Relaxed structures from a DFT study of these cases:
- a 2-atom Rh cluster on α-cristobalite SiO2(101) with 4.9 Si-H per nm²
- a single Rh adatom on α-cristobalite SiO2(101) with 4.9 Si-H per nm²
- a 3-atom Rh cluster on α-cristobalite SiO2(101) with 4.9 Si-H per nm²

They can include metastable forms and reference structures, such as a clean host or a free molecule. Learned potentials proposed many of the starting structures, and made any amorphous part.

A slab (H16O56Rh2Si32), relaxed in PBEsol with the first 40 atoms held:
106
Lattice="12.8567 0 0 -2.0524 12.6918 0 0 0 26.7" pbc="T T F"
H 7.08 2.814 2
H 3.353 5.987 2
H -0.375 9.16 2
H 8.755 12.333 2
H 1.73 0.184 2.474
H 10.859 3.357 2.474
H 7.132 6.53 2.474
H 3.405 9.703 2.474
O 5.86 1.102 3.332
O 2.133 4.275 3.332
O 11.262 7.448 3.332
O 7.535 10.621 3.332
Si 6.589 2.542 3.355
Si 2.862 5.715 3.355
Si -0.866 8.888 3.355
Si 8.264 12.061 3.355
Si 2.254 0.294 3.843
O 9.267 0.518 3.774
Si 11.383 3.467 3.843
O 5.539 3.691 3.774
Si 7.656 6.64 3.843
O 1.812 6.864 3.774
Si 3.929 9.813 3.843
O 10.941 10.037 3.774
O 0 2.816 3.898
O 9.129 5.989 3.898
O 5.402 9.162 3.898
O 1.675 12.335 3.898
Si 5.232 0.017 4.345
O 2.383 1.84 4.29
Si 1.505 3.19 4.345
O 11.512 5.013 4.29
Si 10.634 6.363 4.345
O 7.785 8.186 4.29
Si 6.907 9.536 4.345
O 4.058 11.359 4.29
O 7.806 2.578 4.414
O 4.078 5.75 4.414
O 0.351 8.923 4.414
O 9.48 12.096 4.414
Si 9.112 1.723 4.85
O 10.408 2.687 4.88
Si 5.389 4.895 4.865
O 6.683 5.864 4.877
Si 1.639 8.052 4.885
O 2.955 9.009 4.883
Si 10.784 11.244 4.864
O -0.757 12.186 4.878
O 1.67 3.834 5.817
O 10.606 7.067 5.797
O 5.2 0.579 5.877
O 6.882 10.111 5.871
O 8.922 1.151 6.356
O 5.321 4.309 6.384
O 1.363 7.474 6.381
O 10.553 10.754 6.389
O 0.051 2.135 6.954
Si 0.805 3.568 7.158
O -0.186 4.847 7.263
O 9.081 5.547 7.31
Si 9.973 6.923 7.269
Si 6.201 9.944 7.335
Si 4.602 0.343 7.368
O 5.295 8.592 7.387
O 1.846 11.573 7.483
O 9.01 8.168 7.622
O 5.267 11.238 7.646
O 3.536 1.534 7.711
Si 9.464 1.385 7.865
Si 5.718 4.575 7.943
Si 11.039 11.032 7.92
Si 1.761 7.506 7.966
O 10.93 0.79 8.133
O 3.28 6.934 8.106
O -0.4 10.285 8.14
O 9.605 2.999 8.178
Si 12.478 1.32 8.347
O 5.741 6.15 8.313
O 11.193 6.899 8.322
O -1.598 12.59 8.315
O 1.912 3.528 8.414
O 7.21 4.037 8.376
Si 8.799 4.407 8.421
Si 4.778 7.459 8.445
O 5.789 0.493 8.472
O 1.844 9.053 8.477
O 7.327 9.936 8.507
Si 1.151 10.523 8.537
Si -0.599 5.678 8.64
Si 3.333 2.746 8.778
O 4.599 3.765 8.809
Si 8.761 9.236 8.833
Si 5.096 12.355 8.824
O 8.402 0.706 8.876
O 0.785 6.58 8.901
O 9.931 10.357 8.897
Rh 11.043 4.119 9.712
H 9.325 4.88 9.839
H 4.871 7.989 9.826
Rh 0.281 2.774 9.883
H 1.305 11.058 9.911
H 8.685 8.566 10.149
H 3.113 2.237 10.159
H 4.977 11.738 10.162
H 12.014 2.195 10.78
H 11.644 4.957 10.855

A slab (H16O56Rh2Si32), relaxed in rev-vdW-DF2 with the first 40 atoms held:
106
Lattice="12.8567 0 0 -2.0524 12.6918 0 0 0 26.7" pbc="T T F"
H 7.08 2.814 2
H 3.353 5.987 2
H -0.375 9.16 2
H 8.755 12.333 2
H 1.73 0.184 2.474
H 10.859 3.357 2.474
H 7.132 6.53 2.474
H 3.405 9.703 2.474
O 5.86 1.102 3.332
O 2.133 4.275 3.332
O 11.262 7.448 3.332
O 7.535 10.621 3.332
Si 6.589 2.542 3.355
Si 2.862 5.715 3.355
Si -0.866 8.888 3.355
Si 8.264 12.061 3.355
Si 2.254 0.294 3.843
O 9.267 0.518 3.774
Si 11.383 3.467 3.843
O 5.539 3.691 3.774
Si 7.656 6.64 3.843
O 1.812 6.864 3.774
Si 3.929 9.813 3.843
O 10.941 10.037 3.774
O 0 2.816 3.898
O 9.129 5.989 3.898
O 5.402 9.162 3.898
O 1.675 12.335 3.898
Si 5.232 0.017 4.345
O 2.383 1.84 4.29
Si 1.505 3.19 4.345
O 11.512 5.013 4.29
Si 10.634 6.363 4.345
O 7.785 8.186 4.29
Si 6.907 9.536 4.345
O 4.058 11.359 4.29
O 7.806 2.578 4.414
O 4.078 5.75 4.414
O 0.351 8.923 4.414
O 9.48 12.096 4.414
Si 9.112 1.723 4.868
O 10.414 2.685 4.887
Si 5.38 4.892 4.862
O 6.687 5.853 4.891
Si 1.641 8.053 4.884
O 2.959 9.012 4.893
Si 10.781 11.238 4.867
O -0.759 12.187 4.889
O 1.668 3.821 5.827
O 10.613 7.027 5.826
O 5.223 0.609 5.867
O 6.899 10.136 5.865
O 8.932 1.195 6.397
O 5.203 4.284 6.36
O 1.372 7.465 6.377
O 10.537 10.689 6.372
O 0.044 2.125 7.019
Si 0.818 3.552 7.174
Si 4.607 0.345 7.348
O -0.169 4.828 7.323
O 9.119 5.42 7.312
Si 9.973 6.822 7.297
Si 6.237 9.934 7.336
O 5.379 8.545 7.366
O 1.852 11.567 7.411
O 3.523 1.521 7.695
O 8.982 8.048 7.67
O 5.267 11.198 7.673
Si 9.476 1.394 7.922
Si 5.665 4.507 7.902
Si 1.838 7.52 7.943
Si 11.071 10.931 7.894
O 3.345 6.906 8.052
O -0.349 10.195 8.063
O 10.935 0.747 8.155
O 7.136 3.853 8.188
O 9.628 2.989 8.34
O 5.798 6.079 8.297
O -1.574 12.497 8.271
Si 12.499 1.225 8.372
Si 8.677 4.327 8.43
O 11.169 6.796 8.391
Si 4.851 7.409 8.419
O 1.964 9.073 8.44
O 5.781 0.47 8.473
O 1.891 3.49 8.453
O 7.38 9.934 8.495
Si 1.191 10.507 8.479
Si -0.5 5.685 8.708
Si 3.312 2.705 8.795
O 4.558 3.751 8.831
Si 5.089 12.331 8.843
O 8.401 0.675 8.901
O 0.848 6.641 8.903
Si 8.775 9.164 8.852
O 10.002 10.231 8.899
H 8.92 4.877 9.802
H 4.934 7.934 9.799
H 1.299 11.071 9.841
Rh 0.363 2.521 10.031
Rh 11.377 4.135 9.985
H 3.123 2.149 10.159
H 8.659 8.53 10.178
H 4.948 11.717 10.176
H 12.19 1.804 10.943
H -0.658 4.827 11.09

A slab (H16O56Rh3Si32, net moment 1 μB), relaxed in r2SCAN+rVV10 with the first 40 atoms held:
107
Lattice="12.8567 0 0 -2.0524 12.6918 0 0 0 26.7" pbc="T T F"
H 7.08 2.814 2
H 3.353 5.987 2
H -0.375 9.16 2
H 8.755 12.333 2
H 1.73 0.184 2.474
H 10.859 3.357 2.474
H 7.132 6.53 2.474
H 3.405 9.703 2.474
O 5.86 1.102 3.332
O 2.133 4.275 3.332
O 11.262 7.448 3.332
O 7.535 10.621 3.332
Si 6.589 2.542 3.355
Si 2.862 5.715 3.355
Si -0.866 8.888 3.355
Si 8.264 12.061 3.355
Si 2.254 0.294 3.843
O 9.267 0.518 3.774
Si 11.383 3.467 3.843
O 5.539 3.691 3.774
Si 7.656 6.64 3.843
O 1.812 6.864 3.774
Si 3.929 9.813 3.843
O 10.941 10.037 3.774
O 0 2.816 3.898
O 9.129 5.989 3.898
O 5.402 9.162 3.898
O 1.675 12.335 3.898
Si 5.232 0.017 4.345
O 2.383 1.84 4.29
Si 1.505 3.19 4.345
O 11.512 5.013 4.29
Si 10.634 6.363 4.345
O 7.785 8.186 4.29
Si 6.907 9.536 4.345
O 4.058 11.359 4.29
O 7.806 2.578 4.414
O 4.078 5.75 4.414
O 0.351 8.923 4.414
O 9.48 12.096 4.414
Si 5.383 4.895 4.848
Si 10.779 11.242 4.846
Si 9.11 1.728 4.855
O 10.411 2.678 4.858
O 6.674 5.862 4.859
Si 1.638 8.056 4.865
O 2.949 9.009 4.868
O -0.767 12.185 4.865
O 1.637 3.824 5.819
O 10.668 7.045 5.804
O 5.208 0.586 5.863
O 6.878 10.107 5.863
O 5.253 4.3 6.342
O 1.361 7.468 6.348
O 10.532 10.691 6.338
O 8.934 1.228 6.38
O 0.069 2.085 6.993
O 9.115 5.336 7.041
Si 0.81 3.516 7.159
Si 9.906 6.748 7.183
Si 4.6 0.339 7.338
O -0.206 4.761 7.348
O 5.264 8.586 7.339
Si 6.194 9.917 7.315
O 1.817 11.584 7.417
O 8.93 7.977 7.554
O 3.547 1.531 7.683
O 5.302 11.217 7.663
Si 9.44 1.463 7.905
Si 5.689 4.559 7.88
Si 1.769 7.533 7.915
Si 11.016 10.911 7.864
O 10.897 0.827 8.146
O 3.262 6.93 8.077
O -0.394 10.228 8.05
O 7.161 3.991 8.229
O 5.72 6.136 8.23
Si 12.468 1.224 8.347
O 9.57 3.034 8.326
O -1.691 12.462 8.275
O 5.776 0.444 8.443
O 1.903 3.466 8.412
Si 8.725 4.456 8.404
O 11.045 6.706 8.367
Si 4.771 7.439 8.385
O 1.876 9.077 8.402
O 7.335 9.818 8.464
Si 1.141 10.52 8.454
Si -0.554 5.649 8.684
Si 8.74 9.069 8.744
Si 3.348 2.729 8.754
O 4.567 3.783 8.764
O 0.735 6.663 8.836
O 9.95 10.136 8.806
Si 5.098 12.351 8.811
O 8.376 0.711 8.857
H 4.877 7.962 9.755
H 1.255 11.062 9.816
Rh 0.411 2.561 9.941
Rh 9.596 5.761 9.977
H 8.682 8.367 10.045
H 3.173 2.201 10.12
Rh 11.371 4.094 10.052
H 4.97 11.738 10.138
H 12.21 1.877 10.862
H 8.743 4.905 10.952
H -0.688 4.847 11.109

A slab (H16O56Rh3Si32, net moment 1 μB), relaxed in PBEsol with the first 40 atoms held:
107
Lattice="12.8567 0 0 -2.0524 12.6918 0 0 0 26.7" pbc="T T F"
H 7.08 2.814 2
H 3.353 5.987 2
H -0.375 9.16 2
H 8.755 12.333 2
H 1.73 0.184 2.474
H 10.859 3.357 2.474
H 7.132 6.53 2.474
H 3.405 9.703 2.474
O 5.86 1.102 3.332
O 2.133 4.275 3.332
O 11.262 7.448 3.332
O 7.535 10.621 3.332
Si 6.589 2.542 3.355
Si 2.862 5.715 3.355
Si -0.866 8.888 3.355
Si 8.264 12.061 3.355
Si 2.254 0.294 3.843
O 9.267 0.518 3.774
Si 11.383 3.467 3.843
O 5.539 3.691 3.774
Si 7.656 6.64 3.843
O 1.812 6.864 3.774
Si 3.929 9.813 3.843
O 10.941 10.037 3.774
O 0 2.816 3.898
O 9.129 5.989 3.898
O 5.402 9.162 3.898
O 1.675 12.335 3.898
Si 5.232 0.017 4.345
O 2.383 1.84 4.29
Si 1.505 3.19 4.345
O 11.512 5.013 4.29
Si 10.634 6.363 4.345
O 7.785 8.186 4.29
Si 6.907 9.536 4.345
O 4.058 11.359 4.29
O 7.806 2.578 4.414
O 4.078 5.75 4.414
O 0.351 8.923 4.414
O 9.48 12.096 4.414
Si 9.112 1.729 4.869
O 10.42 2.676 4.874
Si 5.385 4.894 4.861
O 6.68 5.863 4.877
Si 1.64 8.055 4.877
O 2.955 9.01 4.883
Si 10.781 11.241 4.86
O -0.76 12.184 4.881
O 1.642 3.813 5.833
O 10.683 7.042 5.81
O 5.209 0.574 5.878
O 6.884 10.091 5.882
O 8.927 1.262 6.414
O 5.252 4.307 6.367
O 1.361 7.478 6.373
O 10.529 10.706 6.366
O 0.074 2.053 6.995
O 9.125 5.305 7.027
Si 0.807 3.495 7.178
Si 9.905 6.729 7.187
O -0.205 4.759 7.342
Si 6.199 9.896 7.342
Si 4.603 0.322 7.362
O 5.239 8.581 7.36
O 1.816 11.563 7.444
O 8.919 7.972 7.517
O 3.543 1.516 7.711
O 5.329 11.218 7.691
Si 9.438 1.484 7.948
Si 5.691 4.563 7.914
Si 11.004 10.911 7.906
Si 1.762 7.527 7.951
O 3.255 6.91 8.123
O -0.403 10.218 8.1
O 10.891 0.828 8.184
O 7.169 3.994 8.269
O 5.724 6.14 8.287
Si 12.466 1.237 8.385
O 9.587 3.054 8.418
O 1.907 3.47 8.442
Si 8.731 4.49 8.439
O 11.059 6.735 8.374
Si 4.761 7.442 8.434
O -1.705 12.458 8.357
O 5.774 0.431 8.481
O 1.872 9.067 8.47
O 7.324 9.766 8.518
Si 1.136 10.518 8.507
Si -0.562 5.635 8.692
Si 3.351 2.714 8.793
O 4.577 3.771 8.808
Si 8.745 9.017 8.757
O 9.94 10.108 8.845
O 8.372 0.73 8.909
O 0.733 6.644 8.876
Si 5.107 12.344 8.851
H 4.869 7.98 9.811
Rh 0.392 2.632 9.925
Rh 9.602 5.858 9.943
H 1.256 11.073 9.876
Rh 11.297 4.1 10.012
H 8.723 8.243 10.044
H 3.159 2.192 10.172
H 4.984 11.726 10.189
H 12.17 1.945 10.828
H 8.684 5.067 10.922
H -0.747 4.845 11.075

A slab (H16O56Rh3Si32, net moment 1 μB), relaxed in rev-vdW-DF2 with the first 40 atoms held:
107
Lattice="12.8567 0 0 -2.0524 12.6918 0 0 0 26.7" pbc="T T F"
H 7.08 2.814 2
H 3.353 5.987 2
H -0.375 9.16 2
H 8.755 12.333 2
H 1.73 0.184 2.474
H 10.859 3.357 2.474
H 7.132 6.53 2.474
H 3.405 9.703 2.474
O 5.86 1.102 3.332
O 2.133 4.275 3.332
O 11.262 7.448 3.332
O 7.535 10.621 3.332
Si 6.589 2.542 3.355
Si 2.862 5.715 3.355
Si -0.866 8.888 3.355
Si 8.264 12.061 3.355
Si 2.254 0.294 3.843
O 9.267 0.518 3.774
Si 11.383 3.467 3.843
O 5.539 3.691 3.774
Si 7.656 6.64 3.843
O 1.812 6.864 3.774
Si 3.929 9.813 3.843
O 10.941 10.037 3.774
O 0 2.816 3.898
O 9.129 5.989 3.898
O 5.402 9.162 3.898
O 1.675 12.335 3.898
Si 5.232 0.017 4.345
O 2.383 1.84 4.29
Si 1.505 3.19 4.345
O 11.512 5.013 4.29
Si 10.634 6.363 4.345
O 7.785 8.186 4.29
Si 6.907 9.536 4.345
O 4.058 11.359 4.29
O 7.806 2.578 4.414
O 4.078 5.75 4.414
O 0.351 8.923 4.414
O 9.48 12.096 4.414
Si 9.11 1.724 4.873
O 10.419 2.678 4.885
Si 5.384 4.891 4.866
O 6.682 5.862 4.887
Si 1.64 8.054 4.882
O 2.957 9.011 4.894
Si 10.779 11.238 4.864
O -0.76 12.185 4.892
O 1.644 3.813 5.838
O 10.663 7.042 5.822
O 5.215 0.598 5.872
O 6.883 10.119 5.873
O 8.918 1.211 6.404
O 5.237 4.285 6.366
O 1.355 7.463 6.374
O 10.518 10.671 6.359
O 0.051 2.075 7.032
O 9.11 5.312 7.071
Si 0.807 3.51 7.187
Si 9.891 6.741 7.208
Si 4.589 0.341 7.348
O 5.271 8.565 7.346
Si 6.187 9.917 7.329
O -0.207 4.775 7.356
O 1.809 11.572 7.411
O 8.897 7.969 7.579
O 3.518 1.531 7.69
O 5.267 11.211 7.676
Si 9.443 1.429 7.937
Si 5.691 4.535 7.912
Si 1.787 7.527 7.947
Si 11.026 10.88 7.891
O 3.278 6.889 8.102
O -0.383 10.167 8.064
O 10.896 0.755 8.167
O 7.161 3.926 8.251
O 5.76 6.119 8.275
O -1.648 12.437 8.309
Si 12.467 1.19 8.391
O 9.607 3.009 8.366
Si 8.724 4.426 8.444
O 11.026 6.712 8.416
Si 4.79 7.422 8.419
O 1.929 9.075 8.444
O 5.751 0.451 8.484
O 1.877 3.46 8.474
O 7.323 9.841 8.501
Si 1.152 10.511 8.478
Si -0.554 5.656 8.71
Si 3.335 2.712 8.8
O 4.559 3.776 8.816
Si 8.723 9.062 8.789
O 8.369 0.694 8.909
O 0.739 6.674 8.885
O 9.958 10.116 8.857
Si 5.074 12.336 8.851
H 4.89 7.96 9.792
H 1.251 11.074 9.841
Rh 0.378 2.496 10.03
Rh 11.363 4.069 10.044
Rh 9.56 5.723 10.053
H 8.648 8.36 10.096
H 3.181 2.162 10.166
H 4.94 11.711 10.18
H 12.213 1.73 10.939
H 8.66 4.881 11.016
H -0.692 4.788 11.143
